Relaxed structures: Pm-3m ScPt3(111) on P63/mmc Ru(0001)

1 cell of ScPt3(111) on 4 of Ru(0001), with [1-10] along [11-20]; the film is strained by −3.9% and −3.9% in the plane and +3.2% along its normal. The learned potential PET-MAD placed the film on the substrate, for up to three pairs of terminations. DFT then relaxed up to 6 Å on each side of the interface, with the rest of the substrate held and the rest of the film rigid, and the same atoms of each slab alone.

The interface (18 Pt, 24 Ru and 6 Sc atoms), relaxed in r2SCAN+rVV10:
48
Lattice="5.3983 0 0 -2.6992 4.6751 0 0 0 38.4" pbc="T T F"
Ru 0.001 1.557 6.819
Ru 2.7 1.557 6.819
Ru -1.349 3.895 6.819
Ru 1.35 3.895 6.819
Ru 1.35 0.779 8.871
Ru 4.049 0.779 8.871
Ru 0 3.117 8.871
Ru 2.699 3.117 8.871
Ru -0.001 1.557 11.022
Ru 2.699 1.557 11.022
Ru -1.35 3.895 11.022
Ru 1.349 3.895 11.022
Ru 1.337 0.785 13.158
Ru 4.038 0.778 13.158
Ru -0.006 3.124 13.158
Ru 2.684 3.124 13.158
Ru 0.008 1.552 15.273
Ru 2.685 1.554 15.275
Ru -1.355 3.907 15.275
Ru 1.349 3.895 15.301
Ru 1.347 0.779 17.332
Ru 4.043 0.801 17.345
Ru -0.023 3.108 17.345
Ru 2.703 3.112 17.346
Pt 0.003 1.554 19.627
Pt 2.692 1.552 19.627
Pt -1.35 3.902 19.627
Sc 1.348 3.894 19.772
Pt 0.001 0.001 22.033
Pt 2.691 0.002 22.038
Pt 1.347 2.332 22.033
Sc 4.047 2.336 22.026
Sc 1.344 0.78 24.389
Pt 4.043 0.78 24.389
Pt -0.006 3.118 24.389
Pt 2.693 3.118 24.389
Pt -0.006 1.559 26.756
Pt 2.693 1.559 26.756
Pt -1.356 3.897 26.756
Sc 1.344 3.897 26.756
Pt -0.002 0.006 29.093
Pt 2.691 0.006 29.094
Pt 1.345 2.338 29.095
Sc 4.045 2.341 29.142
Pt 4.042 0.8 31.442
Pt -0.02 3.114 31.443
Pt 2.706 3.112 31.442
Sc 1.341 0.784 31.572

The strained slab of Pm-3m ScPt3(111) alone (18 Pt and 6 Sc atoms), relaxed in r2SCAN+rVV10:
24
Lattice="5.3983 0 0 -2.6992 4.6751 0 0 0 25.6" pbc="T T F"
Sc 1.374 3.878 6.803
Pt 2.735 1.547 6.94
Pt 0.005 1.551 6.944
Pt -1.326 3.864 6.94
Sc -1.338 2.326 9.224
Pt 1.363 2.331 9.281
Pt 0.011 4.664 9.278
Pt 2.707 4.659 9.28
Sc 1.347 0.775 11.619
Pt 4.047 0.775 11.619
Pt -0.002 3.113 11.619
Pt 2.697 3.113 11.619
Pt -0.002 1.554 13.986
Pt 2.697 1.554 13.986
Pt -1.352 3.892 13.986
Sc 1.347 3.892 13.986
Pt 0.002 0.001 16.324
Pt 2.695 0.001 16.325
Pt 1.348 2.333 16.325
Sc 4.049 2.336 16.373
Pt 4.046 0.795 18.672
Pt -0.016 3.109 18.674
Pt 2.71 3.107 18.673
Sc 1.345 0.779 18.803
